Relaxed structures from a DFT study of a regular O atom near the interface of amorphous Al2O3 on bixbyite In2O3(001)

They can include metastable forms and reference structures, such as a clean host or a free molecule. Learned potentials proposed many of the starting structures, and made any amorphous part.

A reaction's end (Al44HIn48O138, charge +1), relaxed in r2SCAN:
231
Lattice="10.1571 0 0 0 10.1571 0 0 0 26.5713" pbc="T T T"
O 1.575 1.053 0.004
O 9.584 3.18 0.032
O 6.632 4.029 0.122
O 1.985 4.559 0.241
O 3.878 9.4 0.342
In 2.647 7.718 0.963
In 0.105 4.934 1.064
In 0.207 9.789 1.103
In 7.886 2.663 1.18
In 2.732 2.806 1.203
In 5.308 5.379 1.178
In 7.606 7.697 1.151
In 5.272 0.519 1.272
O 9.311 1.205 2.112
O 1.189 6.415 2.146
O 6.319 9.06 2.129
O 4.222 3.993 2.24
O 3.999 6.749 2.301
O 1.72 9.124 2.418
O 3.652 1.312 2.533
O 8.77 4.123 2.501
O 6.763 6.284 2.501
O 9.074 8.616 2.467
O 6.499 1.699 2.634
O 1.383 3.609 2.653
In 7.827 0.087 3.337
In 2.661 5.217 3.312
In 5.51 7.715 3.649
In 9.991 2.664 3.688
In 0.481 7.729 3.666
In 4.915 2.65 3.768
In 2.662 0.134 3.985
In 7.784 5.204 4.051
O 4.003 8.696 4.739
O 1.353 1.688 4.83
O 6.442 3.656 4.825
O 9.1 6.787 4.801
O 6.785 9.16 4.847
O 8.746 1.25 4.869
O 3.654 4.12 4.908
O 1.733 6.329 4.881
O 6.315 6.417 5.228
O 1.252 9.093 5.208
O 4.092 1.311 5.273
O 9.21 4.013 5.266
In 0.155 0.481 6.219
In 2.686 2.691 6.223
In 7.779 2.68 6.224
In 5.22 4.883 6.234
In 0.156 5.567 6.222
In 2.675 7.76 6.207
In 7.75 7.758 6.203
In 5.23 9.945 6.192
O 6.333 1.348 7.168
O 1.272 4.037 7.212
O 4.101 6.426 7.195
O 9.182 9.104 7.165
O 8.734 6.35 7.548
O 3.641 9.195 7.534
O 1.716 1.272 7.579
O 9.117 1.715 7.641
O 6.8 4.113 7.555
O 1.342 6.805 7.646
O 6.411 8.738 7.615
O 4.022 3.652 7.672
In 7.752 0.156 8.382
In 2.686 5.235 8.43
In 4.861 7.787 8.736
In 9.954 7.78 8.742
In 0.498 2.697 8.754
In 5.575 2.697 8.76
In 2.684 0.166 9.092
In 7.77 5.243 9.08
O 6.417 6.822 9.815
O 6.8 1.281 9.924
O 4.015 1.744 9.933
O 9.124 3.673 9.856
O 1.33 8.761 9.877
O 8.726 9.217 9.921
O 1.718 4.131 9.998
O 3.635 6.377 9.967
O 6.359 4.063 10.305
O 9.204 6.439 10.321
O 4.087 9.152 10.307
O 1.256 1.371 10.352
In 7.731 7.794 11.242
In 5.202 0.534 11.29
In 2.671 2.692 11.343
In 7.798 2.72 11.251
In 0.152 4.894 11.296
In 5.255 5.618 11.267
In 2.675 7.824 11.284
In 0.121 9.999 11.277
O 4.131 4.059 12.209
O 6.285 9.139 12.202
O 1.241 6.44 12.348
O 9.199 1.382 12.363
O 6.435 1.812 12.598
O 8.772 4.125 12.62
O 6.815 6.377 12.572
O 9.089 8.775 12.623
O 4.022 6.896 12.68
O 1.673 9.203 12.656
O 3.61 1.33 12.846
O 1.404 3.671 12.803
In 7.691 0.146 13.379
In 2.753 5.306 13.414
In 4.937 2.769 13.778
In 0.388 7.761 13.779
In 9.995 2.74 13.903
In 5.512 7.804 13.877
In 7.901 5.348 14.124
In 2.537 0.093 14.265
O 4.06 4.474 14.895
O 8.927 7.019 14.889
O 6.956 9.036 14.856
O 6.716 3.603 14.994
O 4.129 9.071 14.993
O 5.734 1.298 15.146
O 1.056 1.43 15.115
O 8.662 1.162 15.19
O 6.176 6.265 15.206
O 9.397 4.227 15.287
O 2.049 6.232 15.269
O 1.106 8.906 15.447
Al 7.204 2.021 15.716
Al 7.94 8.097 15.903
Al 5.807 4.771 16.016
Al 4.747 0.188 16.051
Al 10.113 0.201 16.088
O 3.322 1.185 16.332
Al 3.073 4.98 16.34
O 1.657 3.88 16.514
Al 1.684 7.372 16.637
Al 0.106 4.808 16.672
Al 1.919 2.104 16.81
O 9.097 9.071 16.895
O 4.614 4.102 17.172
O 7.271 4.935 17.27
O 0.168 6.502 17.256
O 6.986 7.681 17.328
O 7.189 2.069 17.487
O 5.599 9.982 17.518
O 0.577 1.126 17.558
O 3.046 6.294 17.576
O 1.394 8.573 17.996
O 9.49 3.864 18.124
Al 7.731 3.548 18.246
Al 7.373 6.329 18.316
Al 9.793 8.1 18.304
Al 5.831 8.451 18.47
O 2.524 2.766 18.612
Al 4.24 3.237 18.62
H 10.007 3.177 18.574
Al 6.507 0.846 18.696
O 4.166 8.237 18.983
O 5.891 6.514 19.238
Al 0.682 0.662 19.265
Al 3.802 6.414 19.267
Al 2.545 8.744 19.291
O 5.014 1.792 19.409
O 8.705 6.945 19.371
O 6.789 9.421 19.581
O 9.686 9.491 19.611
O 6.802 3.898 19.656
O 4.195 4.605 19.731
O 2.377 0.26 19.808
O 7.693 1.44 20.013
O 2.196 7.223 20.091
O 0.315 2.222 20.152
Al 1.825 3.182 20.179
Al 5.915 5.274 20.585
Al 8.196 9.866 20.66
Al 3.961 0.959 20.771
Al 6.502 2.552 20.914
O 1.981 4.766 20.916
Al 8.484 6.83 21.194
O 4.39 6.289 21.307
O 2.989 2.466 21.39
Al 1.526 6.398 21.465
Al 9.348 2.309 21.629
Al 3.734 4.456 21.663
O 7.266 5.706 21.65
O 5.524 1.236 21.762
O 5.472 3.922 21.794
O 7.856 8.41 21.789
O 3.749 9.48 21.773
O 9.982 6.183 21.916
O 9.197 0.565 22.005
O 7.817 3.006 22.047
Al 4.033 7.726 22.259
O 0.307 3.389 22.558
O 2.37 7.327 22.749
O 1.514 0.948 22.97
Al 1.967 2.794 23.078
Al 6.929 4.221 23.087
Al 2.937 10.109 23.212
O 3.021 4.305 23.277
Al 9.969 4.98 23.349
Al 0.002 0.066 23.41
Al 6.955 8.309 23.37
Al 5.713 1.184 23.512
O 5.238 7.778 23.546
O 0.124 8.555 23.929
O 6.9 10.032 23.994
O 4.066 0.944 24.106
O 8.442 4.679 24.105
O 6.119 5.391 24.147
O 6.18 2.731 24.166
O 0.94 5.811 24.436
O 7.973 7.36 24.416
Al 1.76 7.62 24.509
O 2.546 9.262 24.637
O 9.476 1.028 24.785
O 1.668 3.007 24.794
Al 4.893 6.369 24.94
Al 2.484 4.797 25.101
Al 7.513 5.765 25.267
O 3.17 6.726 25.311
Al 7.915 0.343 25.407
Al 9.453 7.773 25.395
Al 0.438 2.158 25.672
Al 5.384 3.206 25.673
O 4.287 4.609 25.694
Al 3.214 0.413 25.773
O 6.094 6.75 26.286
O 0.909 7.993 26.275
O 8.624 9.136 26.317
O 4.24 1.945 26.438
O 6.912 1.189 26.512
O 8.83 6.319 26.513

A reaction's end (Al44HIn48O138, charge +1), relaxed in r2SCAN:
231
Lattice="10.1571 0 0 0 10.1571 0 0 0 26.5713" pbc="T T T"
O 6.5 4.046 0.12
O 1.977 4.525 0.289
O 3.89 9.485 0.347
In 2.688 7.785 0.957
In 7.886 2.706 1.115
In 0.093 4.969 1.094
In 7.614 7.766 1.145
In 0.222 9.845 1.067
In 5.302 0.583 1.248
In 2.715 2.79 1.246
In 5.361 5.443 1.267
O 9.322 1.253 2.09
O 1.208 6.449 2.142
O 6.317 9.105 2.132
O 4.212 4.041 2.232
O 4.015 6.801 2.336
O 1.727 9.18 2.411
O 3.671 1.342 2.547
O 8.744 4.143 2.483
O 6.804 6.351 2.528
O 9.083 8.671 2.469
O 6.513 1.751 2.622
O 1.375 3.641 2.687
In 7.831 0.13 3.321
In 2.663 5.253 3.315
In 9.979 2.679 3.683
In 0.484 7.768 3.651
In 5.523 7.77 3.668
In 4.923 2.681 3.765
In 2.667 0.159 3.992
In 7.793 5.229 4.062
O 1.349 1.704 4.833
O 6.445 3.684 4.829
O 9.108 6.814 4.802
O 4.004 8.727 4.761
O 8.744 1.273 4.868
O 3.658 4.143 4.908
O 1.732 6.358 4.883
O 6.793 9.197 4.854
O 6.316 6.443 5.238
O 1.252 9.112 5.21
O 4.099 1.339 5.28
O 9.207 4.033 5.262
In 0.152 0.494 6.218
In 2.682 2.708 6.22
In 7.776 2.696 6.226
In 5.217 4.903 6.237
In 0.158 5.587 6.218
In 2.67 7.778 6.215
In 7.753 7.781 6.205
In 5.227 9.966 6.204
O 6.334 1.362 7.18
O 1.264 4.049 7.207
O 4.095 6.439 7.205
O 9.183 9.117 7.179
O 3.639 9.206 7.549
O 1.714 1.281 7.584
O 9.11 1.722 7.639
O 6.789 4.121 7.557
O 8.726 6.359 7.551
O 6.408 8.749 7.626
O 4.015 3.663 7.675
O 1.337 6.817 7.654
In 7.75 0.163 8.393
In 2.678 5.241 8.431
In 4.858 7.795 8.746
In 0.494 2.698 8.751
In 5.559 2.698 8.762
In 9.943 7.78 8.753
In 2.67 0.162 9.101
In 7.755 5.246 9.079
O 9.105 3.66 9.846
O 6.402 6.823 9.838
O 6.778 1.27 9.939
O 4.007 1.731 9.937
O 1.319 8.754 9.893
O 8.712 9.214 9.94
O 1.711 4.122 9.987
O 3.629 6.375 9.977
O 6.346 4.062 10.301
O 9.175 6.437 10.327
O 4.079 9.149 10.325
O 1.239 1.359 10.362
In 7.767 2.701 11.247
In 5.188 0.531 11.32
In 2.667 2.674 11.336
In 0.125 4.877 11.272
In 5.232 5.603 11.273
In 2.676 7.816 11.294
In 7.712 7.795 11.26
In 0.111 9.981 11.294
O 4.127 4.029 12.195
O 6.264 9.128 12.242
O 1.228 6.423 12.309
O 9.16 1.346 12.366
O 6.417 1.816 12.637
O 8.727 4.106 12.589
O 6.78 6.375 12.601
O 3.997 6.872 12.723
O 9.082 8.744 12.654
O 1.673 9.187 12.676
O 1.351 3.639 12.756
O 3.613 1.319 12.866
In 7.66 0.12 13.42
In 2.702 5.257 13.361
In 4.921 2.759 13.847
In 0.405 7.744 13.787
In 9.961 2.698 13.868
In 5.516 7.743 13.933
In 7.851 5.304 14.097
In 2.568 0.072 14.277
O 3.87 4.393 14.835
O 7.019 8.925 14.876
O 8.989 6.905 14.95
O 4.127 8.991 15.043
O 1.045 1.417 15.089
O 6.713 3.554 15.09
O 8.664 1.135 15.207
O 5.759 1.207 15.182
O 9.389 4.218 15.213
O 1.676 6.234 15.198
O 6.159 6.154 15.266
O 1.133 8.924 15.47
Al 7.204 1.964 15.773
Al 8.025 8.05 15.963
Al 4.752 0.111 16.106
Al 10.119 0.196 16.096
Al 0.342 5.233 16.068
O 3.324 1.16 16.264
Al 6.059 4.742 16.26
O 1.618 3.902 16.367
Al 3.152 4.825 16.384
Al 1.907 2.114 16.688
Al 1.691 7.441 16.661
O 9.152 9.073 16.929
O 4.67 4.046 17.15
O 0.163 6.577 17.259
O 7.463 4.856 17.416
O 7.096 7.597 17.375
O 7.232 2.031 17.537
O 2.92 6.203 17.505
O 0.568 1.172 17.552
O 5.565 9.866 17.589
H 9.913 2.756 17.855
O 1.491 8.59 18.052
O 9.702 3.6 18.331
O 2.456 2.802 18.428
Al 7.871 3.43 18.422
Al 7.619 6.308 18.412
Al 9.887 8.126 18.38
Al 4.186 3.173 18.605
Al 5.869 8.27 18.587
Al 6.491 0.783 18.726
O 4.154 7.975 18.979
Al 0.779 0.674 19.295
O 5.002 1.781 19.39
Al 1.142 3.555 19.404
Al 3.333 6.225 19.37
O 6.223 6.58 19.396
Al 2.644 8.741 19.383
O 8.921 6.934 19.469
O 6.817 9.394 19.614
O 9.742 9.53 19.619
O 6.865 3.906 19.734
O 4.237 4.567 19.668
O 2.489 0.293 19.767
O 7.716 1.456 20.009
O 0.385 2.152 20.233
O 1.797 4.962 20.153
O 2.124 7.347 20.298
Al 5.955 5.342 20.627
Al 8.237 9.834 20.672
Al 3.957 1.014 20.802
Al 6.514 2.562 20.943
O 4.32 6.265 21.23
Al 8.586 6.791 21.277
O 3.129 2.5 21.507
Al 3.753 4.255 21.463
Al 9.308 2.268 21.597
Al 1.662 6.181 21.63
O 5.564 1.225 21.749
O 7.334 5.676 21.741
O 5.479 3.95 21.81
O 7.906 8.376 21.808
O 3.753 9.502 21.772
O 9.177 0.538 22.023
O 10.066 6.132 22.022
O 7.795 2.958 22.1
Al 4.01 7.722 22.211
O 0.171 3.408 22.512
O 2.482 4.698 22.621
Al 1.849 2.873 22.817
O 1.509 0.986 22.939
O 2.413 7.363 22.86
Al 6.972 4.239 23.105
Al 2.946 0 23.209
Al 0.022 0.084 23.409
Al 9.982 4.969 23.423
Al 6.963 8.3 23.362
Al 5.753 1.189 23.5
O 5.238 7.752 23.502
O 0.126 8.58 23.956
O 6.925 10.029 23.99
O 4.123 0.933 24.12
O 6.192 2.739 24.167
O 8.457 4.674 24.183
O 6.148 5.403 24.171
O 7.971 7.377 24.446
Al 1.772 7.714 24.547
O 1.685 3.182 24.595
O 0.884 5.886 24.572
O 2.511 9.361 24.663
O 9.515 1.076 24.779
Al 4.853 6.368 24.898
Al 2.348 4.898 25.191
O 4.124 4.593 25.282
Al 7.507 5.798 25.281
Al 7.951 0.37 25.383
Al 9.467 7.783 25.404
O 3.153 6.817 25.455
Al 0.494 2.275 25.574
Al 5.288 3.284 25.578
Al 3.246 0.488 25.755
O 6.037 6.743 26.295
O 0.897 8.085 26.327
O 8.631 9.163 26.311
O 4.24 2.023 26.433
O 1.614 1.189 26.524
O 6.959 1.19 26.516
O 9.61 3.243 26.558
O 8.81 6.351 26.553

A reaction's end (Al44HIn48O138, charge +1), relaxed in r2SCAN:
231
Lattice="10.1571 0 0 0 10.1571 0 0 0 26.5713" pbc="T T T"
O 6.561 4.052 0.068
O 1.98 4.525 0.266
O 3.89 9.44 0.33
In 2.673 7.75 0.954
In 7.896 2.684 1.115
In 0.103 4.945 1.084
In 0.221 9.813 1.072
In 5.293 0.551 1.249
In 2.725 2.785 1.223
In 5.348 5.413 1.236
In 7.613 7.733 1.151
O 9.322 1.23 2.082
O 1.206 6.431 2.141
O 6.319 9.083 2.127
O 4.225 4.012 2.218
O 4.013 6.774 2.321
O 1.731 9.155 2.409
O 3.671 1.326 2.535
O 8.753 4.123 2.476
O 6.792 6.316 2.515
O 9.084 8.647 2.465
O 6.515 1.732 2.608
O 1.383 3.624 2.669
In 7.835 0.114 3.322
In 2.667 5.235 3.313
In 9.989 2.667 3.68
In 5.523 7.746 3.664
In 0.491 7.753 3.656
In 4.931 2.666 3.761
In 2.672 0.148 3.988
In 7.801 5.216 4.056
O 1.36 1.7 4.83
O 6.454 3.671 4.824
O 9.113 6.802 4.798
O 4.011 8.716 4.75
O 6.798 9.183 4.846
O 8.753 1.264 4.862
O 3.669 4.132 4.899
O 1.741 6.348 4.88
O 6.328 6.432 5.231
O 1.26 9.106 5.207
O 4.106 1.329 5.271
O 9.221 4.026 5.256
In 0.165 0.493 6.221
In 2.695 2.703 6.223
In 7.789 2.692 6.228
In 5.23 4.896 6.237
In 0.168 5.581 6.222
In 2.682 7.774 6.214
In 7.763 7.775 6.205
In 5.238 9.961 6.201
O 6.345 1.361 7.176
O 1.279 4.048 7.213
O 4.11 6.437 7.197
O 9.193 9.118 7.171
O 8.743 6.36 7.55
O 3.651 9.207 7.541
O 1.727 1.284 7.583
O 9.127 1.728 7.641
O 6.81 4.124 7.559
O 1.35 6.816 7.649
O 6.421 8.749 7.619
O 4.033 3.662 7.671
In 7.763 0.166 8.393
In 2.695 5.243 8.434
In 4.873 7.796 8.744
In 0.509 2.706 8.763
In 5.584 2.707 8.769
In 9.962 7.788 8.751
In 2.692 0.175 9.101
In 7.781 5.25 9.087
O 6.428 6.829 9.826
O 6.808 1.289 9.935
O 4.025 1.751 9.941
O 9.132 3.676 9.871
O 1.338 8.768 9.884
O 8.734 9.221 9.932
O 1.727 4.136 10.002
O 3.645 6.383 9.968
O 6.372 4.068 10.312
O 9.211 6.443 10.329
O 4.096 9.159 10.315
O 1.264 1.376 10.362
In 5.212 0.539 11.305
In 7.803 2.724 11.269
In 0.16 4.898 11.307
In 5.263 5.62 11.274
In 2.684 7.829 11.289
In 7.742 7.795 11.262
In 0.127 10.003 11.291
In 2.682 2.697 11.354
O 4.143 4.057 12.213
O 6.297 9.142 12.214
O 9.202 1.386 12.374
O 1.25 6.443 12.352
O 6.44 1.814 12.622
O 8.781 4.131 12.645
O 6.819 6.373 12.592
O 9.102 8.775 12.641
O 4.035 6.9 12.677
O 1.678 9.201 12.664
O 1.407 3.677 12.812
O 3.621 1.336 12.859
In 7.698 0.143 13.403
In 2.766 5.312 13.413
In 4.945 2.768 13.81
In 0.404 7.753 13.802
In 9.996 2.746 13.916
In 5.522 7.794 13.89
In 7.894 5.338 14.151
In 2.539 0.092 14.266
O 4.073 4.486 14.887
O 8.934 7.003 14.894
O 6.964 9.019 14.871
O 6.713 3.604 15.023
O 4.138 9.073 14.976
O 1.045 1.421 15.106
O 8.666 1.145 15.2
O 5.763 1.306 15.204
O 6.181 6.266 15.248
O 2.088 6.277 15.262
O 9.346 4.17 15.357
O 1.118 8.91 15.469
Al 7.24 2.037 15.754
Al 7.945 8.077 15.921
Al 4.742 0.179 16.046
Al 10.106 0.175 16.095
Al 5.816 4.766 16.062
O 3.319 1.192 16.305
Al 3.07 4.988 16.32
O 1.648 3.892 16.427
Al 0.092 4.806 16.703
Al 1.699 7.374 16.664
Al 1.877 2.09 16.75
O 9.108 9.048 16.907
O 4.588 4.07 17.169
O 0.168 6.518 17.237
O 7.329 4.942 17.28
O 7.014 7.688 17.367
O 7.298 2.083 17.542
O 5.564 9.935 17.523
O 0.572 1.079 17.55
O 3.007 6.256 17.607
O 1.412 8.539 18.06
Al 7.909 3.611 18.256
O 9.705 3.956 18.279
Al 7.426 6.331 18.342
Al 9.815 8.081 18.322
O 2.355 2.747 18.523
Al 5.815 8.393 18.521
Al 6.434 0.835 18.638
Al 4.079 3.195 18.581
O 4.136 8.191 19.003
Al 0.717 0.652 19.272
Al 3.707 6.389 19.331
O 5.96 6.519 19.259
O 4.986 1.813 19.382
Al 0.977 3.552 19.389
O 8.757 6.921 19.412
Al 2.525 8.697 19.402
O 6.758 9.446 19.607
O 9.679 9.485 19.622
H 8.541 1.772 19.672
O 6.904 3.884 19.665
O 4.181 4.565 19.685
O 2.383 0.248 19.831
O 7.699 1.385 19.981
O 0.101 2.137 20.161
O 2.185 7.18 20.224
O 1.734 4.662 20.472
Al 5.9 5.305 20.605
Al 8.207 9.711 20.699
Al 3.934 0.967 20.791
Al 6.44 2.608 20.913
O 4.388 6.332 21.204
Al 8.557 6.729 21.236
Al 3.615 4.181 21.405
O 3.113 2.409 21.558
Al 1.658 6.119 21.601
O 5.592 1.196 21.705
O 7.289 5.641 21.681
Al 9.342 2.255 21.773
O 5.42 3.923 21.758
O 7.865 8.303 21.804
O 3.742 9.488 21.781
O 9.122 0.497 22.042
O 7.778 2.945 22.043
O 10.04 6.106 21.997
Al 4 7.715 22.229
O 0.203 3.383 22.624
O 2.598 4.645 22.802
O 2.379 7.334 22.816
O 1.456 0.954 22.936
Al 1.895 2.846 22.899
Al 6.932 4.218 23.084
Al 2.916 10.151 23.197
Al 10.155 0.027 23.424
Al 9.949 4.979 23.432
Al 6.94 8.254 23.385
Al 5.74 1.156 23.469
O 5.213 7.744 23.529
O 0.102 8.526 23.949
O 6.913 9.997 23.981
O 4.109 0.911 24.101
O 6.171 2.717 24.127
O 6.119 5.388 24.137
O 8.417 4.642 24.153
O 7.958 7.324 24.447
Al 1.755 7.675 24.525
O 0.864 5.854 24.565
O 2.491 9.332 24.641
O 1.746 3.09 24.664
O 9.5 1.041 24.778
Al 4.844 6.345 24.899
Al 2.38 4.859 25.147
Al 7.472 5.735 25.299
Al 7.933 0.336 25.387
O 4.166 4.576 25.392
O 3.138 6.777 25.401
Al 9.451 7.734 25.411
Al 0.498 2.223 25.592
Al 5.316 3.24 25.585
Al 3.24 0.45 25.75
O 6.032 6.722 26.284
O 0.89 8.05 26.316
O 8.616 9.127 26.305
O 4.248 1.982 26.424
O 1.608 1.131 26.538
O 6.942 1.188 26.495
O 9.614 3.214 26.546
O 8.801 6.311 26.552

A reaction's end (Al44HIn48O138, charge +1), relaxed in r2SCAN:
231
Lattice="10.1571 0 0 0 10.1571 0 0 0 26.5713" pbc="T T T"
O 6.502 4.05 0.115
O 1.969 4.522 0.278
O 3.887 9.483 0.341
In 2.684 7.783 0.955
In 7.883 2.706 1.116
In 0.091 4.968 1.094
In 7.613 7.766 1.146
In 0.221 9.845 1.068
In 5.298 0.581 1.247
In 2.714 2.793 1.244
In 5.359 5.444 1.264
O 9.32 1.254 2.088
O 1.208 6.45 2.138
O 6.316 9.106 2.131
O 4.211 4.041 2.229
O 4.014 6.801 2.333
O 1.727 9.18 2.409
O 3.67 1.343 2.545
O 8.743 4.143 2.482
O 6.803 6.349 2.526
O 9.083 8.671 2.467
O 6.511 1.751 2.619
O 1.374 3.644 2.683
In 7.831 0.13 3.322
In 2.664 5.253 3.315
In 9.981 2.679 3.683
In 0.485 7.768 3.65
In 5.525 7.768 3.669
In 4.923 2.682 3.764
In 2.669 0.159 3.991
In 7.795 5.229 4.062
O 1.352 1.705 4.832
O 6.447 3.682 4.828
O 9.111 6.814 4.801
O 4.007 8.728 4.757
O 8.747 1.273 4.867
O 3.66 4.143 4.906
O 1.734 6.359 4.88
O 6.796 9.197 4.853
O 6.321 6.442 5.237
O 1.254 9.113 5.208
O 4.103 1.338 5.278
O 9.211 4.033 5.261
In 0.156 0.495 6.219
In 2.688 2.707 6.221
In 7.78 2.696 6.227
In 5.223 4.901 6.238
In 0.162 5.587 6.218
In 2.675 7.778 6.212
In 7.758 7.781 6.206
In 5.231 9.967 6.205
O 6.339 1.361 7.184
O 1.268 4.048 7.207
O 4.1 6.439 7.197
O 9.188 9.119 7.178
O 3.644 9.205 7.544
O 1.72 1.28 7.583
O 9.116 1.725 7.641
O 6.798 4.122 7.559
O 8.733 6.359 7.551
O 1.342 6.817 7.649
O 6.414 8.749 7.625
O 4.024 3.661 7.675
In 7.756 0.164 8.396
In 2.683 5.24 8.428
In 4.865 7.791 8.742
In 0.501 2.698 8.755
In 5.571 2.7 8.768
In 9.95 7.781 8.752
In 2.677 0.161 9.098
In 7.77 5.242 9.082
O 6.414 6.819 9.832
O 6.793 1.273 9.947
O 4.017 1.728 9.933
O 9.117 3.656 9.867
O 1.326 8.753 9.89
O 8.72 9.212 9.939
O 1.717 4.122 9.987
O 3.635 6.375 9.963
O 6.369 4.058 10.306
O 9.192 6.432 10.331
O 4.086 9.146 10.317
O 1.248 1.358 10.36
In 5.195 0.525 11.312
In 2.677 2.675 11.336
In 7.783 2.705 11.268
In 0.138 4.872 11.285
In 5.247 5.602 11.266
In 2.682 7.812 11.287
In 7.724 7.785 11.263
In 0.117 9.987 11.294
O 4.142 4.026 12.17
O 6.274 9.122 12.23
O 1.234 6.413 12.33
O 9.183 1.36 12.392
O 6.427 1.804 12.641
O 8.752 4.114 12.635
O 6.797 6.365 12.606
O 9.088 8.758 12.645
O 4.023 6.869 12.682
O 1.674 9.175 12.667
O 1.363 3.635 12.762
O 3.615 1.301 12.86
In 7.665 0.116 13.408
In 2.736 5.264 13.366
In 4.926 2.746 13.837
In 0.393 7.713 13.777
In 9.986 2.732 13.897
In 5.515 7.742 13.914
In 7.866 5.311 14.136
In 2.575 0.042 14.267
O 3.822 4.255 14.818
O 8.923 6.972 14.891
O 6.973 8.969 14.89
O 4.153 9.016 15.009
O 6.716 3.573 15.087
O 8.677 1.113 15.208
O 5.772 1.248 15.215
O 1.057 1.416 15.152
O 2.119 6.304 15.235
O 9.339 4.151 15.33
O 6.113 6.16 15.264
O 1.086 8.912 15.424
Al 7.235 1.994 15.774
Al 7.984 8.063 15.949
Al 10.098 0.123 15.995
Al 4.788 0.105 16.092
O 3.328 1.103 16.305
Al 6.027 4.746 16.254
Al 3.067 4.968 16.271
O 1.612 3.895 16.402
Al 1.986 2.144 16.668
Al 0.053 4.789 16.694
Al 1.678 7.323 16.66
O 9.137 9.066 16.924
O 4.631 4.096 17.128
O 0.129 6.505 17.223
O 7.472 4.886 17.392
O 7.073 7.609 17.373
O 7.328 2.048 17.546
O 0.488 1.167 17.598
O 2.86 6.151 17.624
O 5.592 9.887 17.586
H 9.989 1.894 17.684
O 1.457 8.561 18.002
O 9.767 3.82 18.249
O 2.44 2.756 18.437
Al 7.961 3.481 18.407
Al 7.587 6.324 18.415
Al 9.866 8.123 18.366
Al 4.17 3.195 18.566
Al 5.856 8.293 18.587
Al 6.513 0.805 18.721
O 4.145 7.997 18.969
Al 2.612 8.714 19.336
Al 0.769 0.663 19.437
O 5.011 1.804 19.373
Al 1.109 3.591 19.351
Al 3.339 6.211 19.396
O 6.202 6.594 19.402
O 8.906 6.945 19.456
O 6.811 9.405 19.617
O 9.734 9.521 19.631
O 6.918 3.917 19.72
O 4.262 4.555 19.666
O 2.466 0.265 19.77
O 7.722 1.45 20.028
O 0.311 2.201 20.183
O 1.84 4.918 20.197
O 2.095 7.339 20.283
Al 5.947 5.334 20.614
Al 8.217 9.836 20.686
Al 3.973 1.014 20.795
Al 6.511 2.576 20.924
O 4.293 6.273 21.209
Al 8.578 6.791 21.272
Al 3.726 4.239 21.439
O 3.119 2.482 21.501
Al 9.283 2.284 21.601
Al 1.664 6.178 21.635
O 5.568 1.232 21.739
O 7.319 5.683 21.736
O 5.468 3.952 21.793
O 7.904 8.378 21.81
O 3.758 9.511 21.769
O 9.194 0.545 22.012
O 10.06 6.124 22.01
O 7.776 2.963 22.106
Al 4.005 7.729 22.202
O 0.169 3.404 22.511
O 2.497 4.687 22.648
Al 1.849 2.872 22.822
O 1.506 0.983 22.923
O 2.408 7.368 22.853
Al 6.955 4.246 23.102
Al 2.948 0.006 23.203
Al 0.024 0.085 23.411
Al 9.972 4.968 23.419
Al 6.956 8.301 23.362
Al 5.751 1.196 23.492
O 5.231 7.753 23.493
O 0.119 8.579 23.951
O 6.924 10.034 23.982
O 4.122 0.936 24.116
O 6.18 2.747 24.163
O 8.445 4.678 24.176
O 6.138 5.409 24.167
O 7.965 7.378 24.445
Al 1.768 7.717 24.543
O 1.682 3.169 24.597
O 0.879 5.883 24.561
O 2.503 9.368 24.655
O 9.512 1.076 24.776
Al 4.846 6.37 24.898
Al 2.345 4.892 25.178
O 4.123 4.596 25.296
Al 7.498 5.797 25.281
Al 7.947 0.371 25.381
O 3.147 6.82 25.445
Al 9.461 7.784 25.403
Al 0.49 2.273 25.578
Al 5.285 3.284 25.581
Al 3.242 0.489 25.753
O 6.033 6.746 26.293
O 0.894 8.085 26.32
O 8.627 9.164 26.308
O 4.236 2.022 26.431
O 1.609 1.186 26.525
O 6.952 1.194 26.51
O 8.807 6.351 26.55
O 9.602 3.243 26.555
